Relaxed structures from a DFT study of F on O's site in amorphous Ga-Zn oxide (Ga:Zn = 1:2)

They can include metastable forms and reference structures, such as a clean host or a free molecule. Learned potentials proposed many of the starting structures, and made any amorphous part.

A periodic cell (FGa24O83Zn48, charge +1), relaxed in r2SCAN:
156
Lattice="12.5407 0 0 0 12.5407 0 0 0 12.5407" pbc="T T T"
Zn 11.195 7.238 0.037
O 6.984 11.522 0.041
O 11.812 0.649 0.084
Zn 2.138 11.095 0.121
Ga 7.263 7.743 0.206
O 0.363 10.344 0.407
O 6.804 3.076 0.456
Zn 1.01 3.93 0.533
O 8.887 1.246 0.617
Ga 5.59 10.485 0.604
O 9.613 6.442 0.887
O 4.53 1.447 0.971
Ga 10.184 4.691 0.984
O 1.901 5.64 1.017
Ga 11.664 11.578 1.022
O 9.987 10.894 1.079
Zn 2.662 1.09 1.196
Zn 7.081 4.817 1.26
Ga 3.217 6.931 1.344
Zn 8.379 11.937 1.3
O 11.909 4.487 1.589
Zn 12.096 1.72 1.737
O 12.181 7.397 1.696
Zn 0.702 8.947 1.696
O 1.41 2.461 1.883
O 7.384 7.948 2.052
O 2.57 8.459 2.062
Ga 8.912 2.069 2.25
O 8.905 3.941 2.183
O 2.446 11.912 2.169
O 4.722 6.7 2.388
O 5.299 10.031 2.358
Zn 5.461 2.104 2.51
Ga 0.253 5.886 2.533
O 12.237 12.317 2.647
Zn 9.218 7.322 2.667
O 4.137 3.597 2.757
Ga 5.742 8.276 2.859
O 10.566 1.737 2.974
O 7.306 1.735 3.103
O 6.623 4.865 3.135
Zn 4.091 11.344 3.106
Ga 2.342 3.384 3.222
O 7.959 11.432 3.236
Ga 4.858 5.141 3.459
O 0.586 9.751 3.494
O 1.555 4.989 3.553
O 10.006 8.835 3.552
Ga 1.224 11.499 3.556
O 5.095 0.345 3.841
Zn 2.403 8.924 3.931
Ga 8.212 4.536 3.957
Ga 6.948 0.183 4.054
O 9.223 6.001 4.115
Ga 11.203 0.439 4.191
Zn 11.774 8.566 4.246
Ga 9.069 10.24 4.181
O 12.265 6.656 4.301
O 2.872 10.757 4.537
O 5.392 8.339 4.659
O 2.501 2.469 4.819
O 10.311 11.441 4.903
O 4.135 5.421 5.077
O 0.4 12.391 5.051
Zn 1.351 5.966 5.22
Zn 4.111 1.252 5.252
Zn 10.721 5.971 5.305
O 8.176 3.451 5.437
O 2.252 7.766 5.482
O 10.677 1.355 5.748
Zn 4.208 7.227 5.675
O 8.133 9.626 5.676
O 7.345 0.592 5.81
Zn 6.243 9.54 5.846
Zn 1.274 1.355 5.873
O 5.106 2.758 5.933
Zn 3.468 3.87 6.028
O 11.444 4.36 6.104
Ga 6.858 2.401 6.229
Zn 10.011 3.06 6.208
O 12.249 9.152 6.176
Zn 11.919 11.053 6.186
Zn 9.365 0.112 6.292
Zn 3.375 11.118 6.362
O 2.967 0.484 6.667
O 1.808 4.824 6.793
Zn 8.802 8.326 6.896
Ga 1.411 8.675 6.885
O 5.353 10.895 6.86
O 10.034 6.826 6.97
Ga 0.183 3.959 7.349
O 0.61 2.193 7.452
O 4.016 7.127 7.573
F 6.775 8.047 7.566
Zn 11.376 8.096 7.627
O 2.285 10.082 7.597
Zn 6.9 11.906 7.626
O 11.481 11.621 7.941
O 8.741 12 7.904
O 6.817 2.023 8.078
O 9.458 3.381 8.066
Zn 2.557 6.084 8.123
O 0.664 7.431 8.075
Zn 9.996 5.252 8.282
Zn 12.059 0.855 8.408
Ga 2.698 0.917 8.464
O 9.861 9.141 8.469
Ga 5.365 7.427 8.719
Zn 4.841 10.633 8.77
Ga 9.975 11.005 8.819
O 3.415 2.546 8.927
O 11.895 4.64 8.922
Ga 8.268 2.565 9.126
Zn 5.277 2.282 9.178
O 1.208 0.212 9.296
Zn 1.921 10.922 9.345
O 3.711 12.063 9.284
Zn 0.255 6.187 9.581
O 6.61 11.212 9.563
O 5.892 6.074 9.736
O 5.009 8.945 9.682
O 9.312 6.173 9.808
O 2.186 5.457 9.853
O 11.447 1.628 10.065
Zn 9.646 7.978 10.091
Zn 2.605 3.613 10.375
O 7.499 3.642 10.419
Zn 7.651 5.553 10.432
O 8.521 1.323 10.533
Zn 11.503 3.483 10.542
Zn 6.746 9.614 10.621
O 9.867 11.364 10.596
O 1.99 9.681 10.805
Zn 7.095 0.007 10.878
O 5.49 1.3 10.862
Zn 0.64 1.156 11.102
Zn 3.998 0.029 11.165
Zn 0.288 9.008 11.21
Zn 10.291 0.599 11.252
O 0.885 3.226 11.322
O 0.209 6.941 11.322
O 10.955 8.744 11.34
Zn 3.817 8.958 11.305
Zn 4.967 5.722 11.408
O 8.251 8.654 11.419
O 4.195 3.945 11.55
Zn 1.952 6.232 11.63
Ga 8.32 2.681 11.899
O 2.236 0.425 11.955
O 9.991 3.659 11.993
Zn 9.636 10.028 11.957
O 3.658 7.113 12.059
Ga 5.197 2.572 12.216
O 4.055 10.854 12.196
O 6.815 6.002 12.329
O 5.81 8.843 12.316

A periodic cell (FGa24O83Zn48, charge +1), relaxed in HSE06:
156
Lattice="12.5407 0 0 0 12.5407 0 0 0 12.5407" pbc="T T T"
O 6.974 11.521 0.048
O 11.817 0.631 0.084
Zn 11.205 7.238 0.051
Zn 2.128 11.1 0.096
Ga 7.249 7.753 0.203
O 6.814 3.082 0.448
O 0.362 10.335 0.414
Zn 1.016 3.928 0.548
O 8.877 1.248 0.627
Ga 5.582 10.487 0.605
O 9.629 6.432 0.906
O 4.532 1.467 0.976
Ga 10.186 4.684 0.999
O 1.922 5.63 1.004
Ga 11.661 11.566 1.022
O 9.982 10.899 1.062
Zn 2.667 1.086 1.195
Zn 7.089 4.818 1.254
Ga 3.217 6.927 1.343
Zn 8.375 11.933 1.303
O 11.911 4.495 1.595
Zn 12.101 1.693 1.74
O 12.212 7.395 1.693
Zn 0.725 8.949 1.706
O 1.413 2.458 1.892
O 7.368 7.953 2.046
O 2.581 8.445 2.077
O 8.911 3.937 2.2
O 2.441 11.92 2.177
Ga 8.914 2.07 2.253
O 4.722 6.698 2.383
O 5.289 10.033 2.355
Zn 5.459 2.104 2.519
Ga 0.243 5.884 2.541
O 12.227 12.302 2.647
Zn 9.196 7.324 2.677
O 4.132 3.599 2.77
Ga 5.729 8.279 2.854
O 10.566 1.721 2.966
O 7.31 1.733 3.103
O 6.619 4.86 3.126
Zn 4.087 11.354 3.111
Ga 2.339 3.388 3.224
O 7.958 11.438 3.252
O 1.554 4.994 3.546
Ga 4.859 5.144 3.451
O 10.004 8.841 3.544
O 0.594 9.753 3.498
Ga 1.222 11.501 3.554
O 5.1 0.35 3.849
Zn 2.406 8.933 3.94
Ga 8.197 4.537 3.961
Ga 6.95 0.193 4.06
O 9.197 6.003 4.123
Ga 11.197 0.434 4.191
Zn 11.775 8.568 4.234
Ga 9.068 10.238 4.183
O 12.251 6.651 4.298
O 2.87 10.765 4.538
O 5.377 8.343 4.65
O 2.502 2.477 4.819
O 10.311 11.436 4.9
O 0.397 12.402 5.039
O 4.145 5.42 5.069
Zn 1.343 5.97 5.213
Zn 4.116 1.266 5.26
Zn 10.705 5.965 5.299
O 8.163 3.456 5.438
O 2.25 7.766 5.487
O 10.651 1.351 5.732
Zn 4.209 7.218 5.678
O 8.133 9.607 5.664
O 7.337 0.603 5.813
Zn 6.247 9.533 5.832
Zn 1.281 1.357 5.874
O 5.109 2.762 5.949
Zn 3.47 3.879 6.016
O 11.433 4.361 6.106
Ga 6.857 2.409 6.241
Zn 10.007 3.057 6.21
O 12.256 9.158 6.171
Zn 11.921 11.061 6.182
Zn 9.35 0.102 6.278
Zn 3.375 11.119 6.363
O 2.972 0.487 6.67
O 1.796 4.83 6.789
Zn 8.798 8.32 6.905
Ga 1.408 8.675 6.882
O 5.357 10.882 6.859
O 10.039 6.829 6.963
Ga 0.173 3.964 7.344
O 0.589 2.201 7.434
O 4.024 7.112 7.574
F 6.779 8.023 7.571
Zn 11.377 8.099 7.608
O 2.284 10.078 7.59
Zn 6.9 11.899 7.635
O 11.485 11.626 7.936
O 8.742 11.964 7.884
O 6.82 2.039 8.086
O 9.453 3.38 8.067
Zn 2.549 6.086 8.115
O 0.666 7.441 8.076
Zn 9.994 5.252 8.279
Zn 12.07 0.858 8.415
Ga 2.716 0.909 8.467
O 9.871 9.136 8.466
Ga 5.366 7.414 8.719
Zn 4.849 10.622 8.766
Ga 9.984 10.997 8.807
O 3.42 2.534 8.936
O 11.899 4.644 8.921
Ga 8.271 2.57 9.133
Zn 5.286 2.308 9.197
O 1.222 0.222 9.293
Zn 1.921 10.924 9.333
O 3.713 12.05 9.281
Zn 0.269 6.187 9.58
O 6.605 11.218 9.568
O 5.884 6.063 9.733
O 5.013 8.932 9.677
O 9.294 6.182 9.788
O 2.193 5.461 9.851
O 11.455 1.629 10.071
Zn 9.633 7.981 10.095
Zn 2.614 3.619 10.375
O 7.512 3.639 10.426
Zn 7.646 5.549 10.427
O 8.523 1.326 10.536
Zn 11.521 3.481 10.545
Zn 6.736 9.618 10.624
O 9.881 11.358 10.579
O 1.98 9.698 10.806
Zn 7.09 0.012 10.887
O 5.488 1.304 10.87
Zn 0.645 1.161 11.105
Zn 3.998 0.025 11.159
Zn 10.299 0.589 11.237
Zn 0.284 9.002 11.216
O 0.893 3.232 11.331
O 0.218 6.947 11.318
O 10.948 8.729 11.346
Zn 3.811 8.964 11.298
Zn 4.969 5.727 11.411
O 8.24 8.658 11.421
O 4.211 3.942 11.544
Zn 1.958 6.237 11.628
Ga 8.332 2.679 11.904
Zn 9.642 10.027 11.942
O 2.241 0.428 11.955
O 9.992 3.659 12.009
O 3.658 7.121 12.063
Ga 5.206 2.575 12.221
O 4.055 10.854 12.196
O 6.817 6.014 12.331
O 5.806 8.852 12.315

A periodic cell (FGa24O83Zn48, charge -1), relaxed in r2SCAN:
156
Lattice="12.5407 0 0 0 12.5407 0 0 0 12.5407" pbc="T T T"
O 11.772 0.738 0.121
Zn 2.122 10.991 0.141
O 6.917 11.612 0.13
Ga 7.526 7.647 0.268
Zn 0.693 4.171 0.403
O 0.288 10.302 0.427
O 8.822 1.297 0.636
O 6.55 3.014 0.553
Ga 5.636 10.403 0.607
Ga 10.142 4.802 0.726
O 2.165 5.431 0.776
O 9.464 6.569 0.881
O 4.304 1.471 1.038
O 10 10.878 0.972
Ga 11.656 11.637 1.018
Zn 2.436 1.072 1.186
Zn 7.179 4.755 1.265
Ga 3.167 6.903 1.275
Zn 8.422 11.921 1.262
O 12.185 7.163 1.617
Zn 0.526 8.83 1.693
Zn 11.966 1.922 1.773
O 1.299 2.519 1.834
O 11.633 4.303 1.873
O 2.453 8.424 1.961
O 7.404 7.965 2.122
O 8.848 3.978 2.22
O 2.364 11.867 2.151
Ga 8.849 2.127 2.276
Zn 5.436 2.161 2.443
O 4.649 6.762 2.405
O 5.244 10.005 2.356
O 4.1 3.647 2.731
Zn 9.238 7.309 2.7
O 12.184 12.31 2.677
Ga 12.435 5.752 2.751
Ga 5.749 8.272 2.864
O 10.466 1.683 3.003
O 7.237 1.736 3.098
Ga 2.285 3.443 3.106
Zn 4.031 11.341 3.054
O 6.593 4.905 3.152
O 7.979 11.426 3.213
Ga 4.829 5.184 3.425
O 1.484 5.055 3.454
O 10.039 8.859 3.528
O 0.544 9.706 3.475
Ga 1.155 11.475 3.556
O 5.061 0.294 3.814
Zn 2.398 8.922 3.824
Ga 6.911 0.155 4.002
Ga 8.19 4.557 3.973
Ga 11.167 0.454 4.228
O 9.173 6.041 4.197
Ga 9.075 10.239 4.173
O 12.174 6.674 4.411
Zn 11.741 8.605 4.351
O 2.828 10.745 4.516
O 2.467 2.508 4.732
O 5.428 8.387 4.68
O 10.311 11.432 4.933
O 4.042 5.474 5.026
Zn 1.428 6.029 5.135
O 0.384 12.421 5.071
Zn 4.086 1.298 5.152
Zn 10.619 5.974 5.446
O 2.273 7.827 5.444
O 8.15 3.455 5.464
Zn 4.247 7.268 5.664
O 8.161 9.605 5.66
O 7.337 0.56 5.751
O 10.597 1.362 5.797
O 5.114 2.785 5.837
Zn 1.28 1.409 5.876
Zn 6.277 9.611 5.872
Zn 3.456 3.876 5.96
O 11.417 4.31 5.972
Ga 6.838 2.356 6.201
O 12.214 9.204 6.225
Zn 9.298 0.077 6.285
Zn 9.964 3.091 6.311
Zn 11.911 11.123 6.252
Zn 3.418 11.155 6.316
O 2.996 0.531 6.621
O 1.791 4.857 6.696
Ga 1.411 8.739 6.837
O 5.373 10.96 6.877
Zn 8.829 8.391 6.965
O 10.008 6.83 7.098
Ga 0.137 4.059 7.26
O 0.545 2.289 7.397
O 2.28 10.148 7.548
O 4.113 7.081 7.561
F 6.802 8.114 7.57
Zn 11.4 8.09 7.714
Zn 6.86 12.145 7.758
O 8.74 11.92 7.908
O 6.834 1.823 8.033
Zn 2.558 6.122 8.004
O 0.733 7.454 8.007
O 11.53 11.672 8.023
O 9.389 3.532 8.174
Zn 12.103 0.945 8.438
Ga 2.899 0.955 8.44
O 9.882 9.114 8.537
Zn 9.863 5.425 8.667
Ga 5.449 7.388 8.733
O 3.605 2.593 8.831
O 11.894 4.816 8.818
Zn 4.909 10.595 8.766
Ga 10.005 10.985 8.851
Ga 8.227 2.518 9.105
O 1.315 0.37 9.236
Zn 1.916 11.035 9.276
O 3.767 12.036 9.268
Zn 5.435 2.677 9.469
Zn 0.342 6.262 9.602
O 6.645 11.161 9.618
O 2.22 5.379 9.691
O 5.021 8.909 9.685
O 6.135 6.122 9.758
O 11.44 1.769 10.086
Zn 9.594 7.579 10.098
O 7.102 3.51 10.228
Zn 2.653 3.56 10.254
Zn 11.779 3.637 10.473
O 8.452 1.314 10.556
Zn 7.885 5.358 10.581
Zn 6.807 9.512 10.637
O 10.026 11.368 10.63
O 1.991 9.86 10.776
Zn 6.976 12.521 10.934
O 5.402 1.265 10.951
Zn 0.666 1.185 11.112
Zn 10.287 0.664 11.234
O 0.691 7.184 11.211
O 11.016 8.498 11.204
Zn 3.764 8.974 11.246
Zn 0.307 9.097 11.156
Zn 3.955 12.485 11.186
O 1.085 3.132 11.293
O 4.31 3.966 11.325
O 8.374 8.551 11.339
Zn 5.13 5.771 11.402
Zn 2.242 6.091 11.476
Ga 7.984 2.564 11.946
O 11.566 4.963 11.915
Zn 9.823 9.883 11.867
O 2.183 0.3 11.957
O 9.049 4.043 11.963
O 3.806 7.169 12.026
O 4.081 10.759 12.21
Ga 4.957 2.548 12.268
Zn 11.532 6.932 12.33
O 6.873 5.96 12.357
O 6.049 8.807 12.353

A periodic cell (FGa24O83Zn48, charge -1), relaxed in HSE06:
156
Lattice="12.5407 0 0 0 12.5407 0 0 0 12.5407" pbc="T T T"
O 11.777 0.713 0.115
Zn 2.116 11.006 0.124
O 6.922 11.597 0.131
Ga 7.488 7.667 0.261
Zn 0.69 4.17 0.407
O 0.292 10.298 0.426
O 6.555 3.013 0.558
Ga 5.626 10.41 0.605
O 8.816 1.295 0.665
Ga 10.16 4.803 0.741
O 2.156 5.444 0.777
O 9.475 6.553 0.907
O 4.322 1.484 1.042
O 9.996 10.879 0.964
Ga 11.652 11.62 1.016
Zn 2.46 1.075 1.189
Zn 7.234 4.753 1.246
Ga 3.168 6.902 1.275
Zn 8.418 11.918 1.276
O 12.203 7.17 1.613
Zn 0.549 8.831 1.693
Zn 11.991 1.865 1.779
O 1.307 2.511 1.845
O 11.647 4.316 1.874
O 2.464 8.416 1.974
O 7.384 7.979 2.108
O 2.362 11.873 2.153
Ga 8.863 2.13 2.297
O 8.866 3.971 2.259
O 5.235 10.01 2.349
Zn 5.463 2.194 2.428
O 4.65 6.765 2.399
O 4.096 3.654 2.737
Ga 12.447 5.761 2.74
Zn 9.21 7.312 2.708
O 12.177 12.299 2.671
Ga 5.735 8.28 2.858
O 10.481 1.673 3.004
O 7.247 1.738 3.108
Ga 2.285 3.448 3.107
O 6.593 4.893 3.13
Zn 4.03 11.354 3.061
O 7.974 11.433 3.232
Ga 4.837 5.19 3.407
O 1.484 5.057 3.456
O 10.025 8.863 3.531
O 0.546 9.71 3.472
Ga 1.153 11.475 3.547
O 5.066 0.29 3.834
Zn 2.396 8.93 3.832
Ga 6.908 0.168 4.011
Ga 8.171 4.561 3.981
Ga 11.165 0.449 4.233
O 9.13 6.054 4.218
Ga 9.07 10.24 4.181
Zn 11.737 8.607 4.333
O 12.16 6.67 4.399
O 2.822 10.751 4.514
O 2.474 2.516 4.731
O 5.412 8.394 4.67
O 10.31 11.431 4.931
O 4.075 5.472 5.016
Zn 1.406 6.032 5.133
O 0.382 12.427 5.054
Zn 4.094 1.31 5.161
Zn 10.603 5.966 5.429
O 2.271 7.821 5.444
O 8.138 3.463 5.473
Zn 4.248 7.258 5.663
O 8.158 9.6 5.66
O 7.334 0.571 5.757
O 10.583 1.356 5.789
Zn 1.29 1.409 5.867
O 5.117 2.784 5.866
Zn 3.463 3.888 5.937
Zn 6.277 9.606 5.859
O 11.405 4.313 5.981
Ga 6.839 2.362 6.216
O 12.222 9.207 6.212
Zn 11.914 11.126 6.244
Zn 9.289 0.07 6.278
Zn 9.958 3.085 6.308
Zn 3.414 11.157 6.316
O 2.997 0.533 6.624
O 1.784 4.861 6.69
Ga 1.41 8.736 6.829
O 5.375 10.952 6.873
Zn 8.816 8.378 6.97
O 10.014 6.83 7.089
Ga 0.136 4.055 7.252
O 0.538 2.288 7.379
O 2.277 10.141 7.538
O 4.113 7.07 7.56
F 6.801 8.084 7.572
Zn 11.399 8.096 7.687
Zn 6.867 12.142 7.76
O 8.743 11.909 7.902
O 6.843 1.827 8.043
Zn 2.552 6.118 8.001
O 0.732 7.461 8.002
O 11.529 11.674 8.012
O 9.385 3.514 8.178
Ga 2.899 0.949 8.441
Zn 12.114 0.945 8.44
O 9.888 9.116 8.524
Zn 9.871 5.412 8.637
Ga 5.441 7.376 8.731
O 11.906 4.807 8.812
Zn 4.915 10.592 8.759
Ga 10.011 10.982 8.837
O 3.605 2.575 8.853
Ga 8.227 2.52 9.122
O 1.321 0.367 9.235
Zn 1.922 11.028 9.267
O 3.765 12.029 9.261
Zn 5.442 2.659 9.466
Zn 0.352 6.262 9.587
O 6.64 11.171 9.618
O 2.228 5.39 9.696
O 5.024 8.901 9.673
O 6.114 6.109 9.756
O 11.45 1.767 10.087
Zn 9.585 7.599 10.1
O 7.107 3.504 10.242
Zn 2.665 3.573 10.261
Zn 11.799 3.638 10.469
O 8.459 1.321 10.574
Zn 7.863 5.356 10.592
Zn 6.795 9.518 10.631
O 10.03 11.36 10.612
O 1.987 9.862 10.774
Zn 6.981 12.52 10.942
O 5.408 1.262 10.958
Zn 0.675 1.191 11.112
Zn 10.304 0.649 11.215
O 0.67 7.184 11.201
O 11.007 8.496 11.211
Zn 3.77 8.979 11.241
Zn 0.303 9.094 11.167
Zn 3.956 12.484 11.175
O 1.09 3.137 11.295
O 4.309 3.962 11.344
O 8.355 8.559 11.349
Zn 5.122 5.768 11.407
Zn 2.226 6.116 11.481
O 11.557 4.956 11.916
Zn 9.816 9.885 11.86
O 2.194 0.313 11.957
Ga 7.997 2.554 11.971
O 9.026 4.047 12.018
O 3.797 7.172 12.029
O 4.081 10.765 12.205
Ga 4.972 2.547 12.266
Zn 11.522 6.929 12.336
O 6.025 8.82 12.343
O 6.868 5.976 12.36

A periodic cell (Ga24O84Zn48), relaxed in r2SCAN:
156
Lattice="12.5407 0 0 0 12.5407 0 0 0 12.5407" pbc="T T T"
O 11.78 0.711 0.108
O 6.946 11.571 0.14
Zn 2.158 10.985 0.178
Ga 7.537 7.578 0.322
Zn 0.637 4.149 0.446
O 6.556 2.962 0.541
O 0.317 10.297 0.453
Ga 5.658 10.356 0.608
O 8.874 1.315 0.663
Ga 10.065 4.831 0.712
O 2.076 5.464 0.822
O 9.365 6.595 0.865
O 4.296 1.461 1.033
Ga 11.692 11.627 1.031
O 10.01 10.925 1.066
Zn 2.432 1.072 1.176
Ga 3.147 6.904 1.301
Zn 8.406 11.962 1.303
Zn 7.064 4.676 1.363
O 12.133 7.18 1.627
Zn 0.533 8.82 1.716
Zn 11.967 1.871 1.768
O 1.278 2.511 1.824
O 11.584 4.345 1.853
O 2.443 8.413 2.006
O 2.389 11.865 2.142
O 8.818 3.995 2.223
O 7.394 7.968 2.168
Ga 8.861 2.14 2.31
O 4.644 6.749 2.402
O 5.247 9.99 2.355
Zn 5.401 2.11 2.468
O 4.086 3.64 2.716
Ga 12.435 5.763 2.743
Zn 9.213 7.321 2.713
O 12.228 12.336 2.665
Ga 5.739 8.268 2.904
O 10.482 1.702 3.027
Zn 4.056 11.33 3.047
O 7.239 1.726 3.09
Ga 2.275 3.415 3.096
O 6.554 4.885 3.243
O 7.987 11.422 3.203
Ga 4.781 5.185 3.427
O 1.424 4.992 3.482
O 10.053 8.846 3.515
O 0.572 9.717 3.476
Ga 1.2 11.471 3.557
O 5.068 0.308 3.789
Zn 2.436 8.928 3.865
Ga 6.913 0.133 3.988
Ga 8.177 4.566 4
Ga 11.197 0.417 4.199
O 9.165 6.048 4.219
Ga 9.067 10.215 4.168
Zn 11.76 8.628 4.323
O 12.213 6.68 4.425
O 2.854 10.761 4.518
O 2.477 2.474 4.715
O 5.393 8.387 4.7
O 10.328 11.412 4.902
O 3.919 5.48 4.993
Zn 1.569 6.039 5.105
O 0.411 12.395 5.057
Zn 4.095 1.256 5.161
Zn 10.647 6.057 5.39
O 8.156 3.432 5.463
O 2.33 7.829 5.485
O 7.365 0.547 5.722
Zn 4.315 7.232 5.732
O 8.2 9.662 5.678
O 10.664 1.285 5.786
O 5.123 2.769 5.809
Zn 1.309 1.362 5.859
Zn 3.471 3.83 5.914
Zn 6.31 9.44 6.059
Zn 9.286 0.012 6.219
Ga 6.835 2.319 6.191
Zn 9.942 2.942 6.203
O 11.251 4.405 6.237
O 12.252 9.229 6.175
Zn 11.933 11.133 6.239
Zn 3.459 11.13 6.322
O 3.009 0.515 6.629
O 1.825 4.835 6.705
Ga 1.427 8.717 6.855
O 5.385 10.965 6.884
Zn 8.652 8.298 7
O 9.983 6.814 7.194
O 0.541 2.269 7.343
Ga 0.221 4.037 7.268
O 4.27 6.858 7.594
O 6.836 8.187 7.556
Zn 11.38 8.154 7.592
O 2.305 10.126 7.553
Zn 6.857 12.074 7.728
O 6.774 1.756 8.01
Zn 10.174 5.044 7.981
O 0.627 7.492 7.988
O 11.547 11.708 8.002
O 8.757 12.167 7.976
O 9.379 3.313 8.125
Zn 2.812 5.859 8.072
Ga 2.904 0.926 8.448
Zn 12.112 0.972 8.432
O 9.916 9.26 8.396
Ga 5.653 7.394 8.674
O 11.966 4.766 8.845
Zn 4.911 10.534 8.756
Ga 10.002 11.141 8.829
O 3.564 2.581 8.865
Ga 8.206 2.348 9.089
O 1.312 0.368 9.236
Zn 1.918 11.027 9.261
O 3.778 12.007 9.265
Zn 5.408 2.536 9.407
Zn 0.414 6.302 9.506
O 6.672 11.092 9.608
O 2.207 5.339 9.737
O 4.972 8.843 9.681
O 6.213 6.177 9.893
Zn 9.696 8.354 10.017
O 11.438 1.758 10.093
O 7.05 3.354 10.183
Zn 2.656 3.524 10.346
Zn 11.781 3.624 10.502
O 8.459 1.234 10.594
Zn 6.725 9.427 10.625
O 10.024 11.313 10.641
O 1.99 9.879 10.778
Zn 7.526 5.107 10.855
Zn 6.95 12.445 10.932
O 5.391 1.216 10.958
Zn 0.673 1.164 11.112
Zn 10.309 0.627 11.243
O 0.627 7.191 11.166
Zn 3.725 8.966 11.205
Zn 0.332 9.128 11.203
Zn 3.95 12.438 11.184
O 1.053 3.127 11.344
O 8.354 8.522 11.336
O 4.29 3.982 11.389
Zn 5.017 5.841 11.442
O 11.031 8.599 11.351
Zn 2.149 6.089 11.52
O 8.931 4.083 11.924
O 11.461 4.978 11.893
O 2.186 0.284 11.955
Ga 7.993 2.488 11.965
O 3.716 7.188 12.042
Zn 9.756 9.941 12.025
O 4.104 10.722 12.21
Ga 4.958 2.525 12.256
Zn 11.536 6.924 12.325
O 6.077 8.749 12.377
O 6.717 5.928 12.52
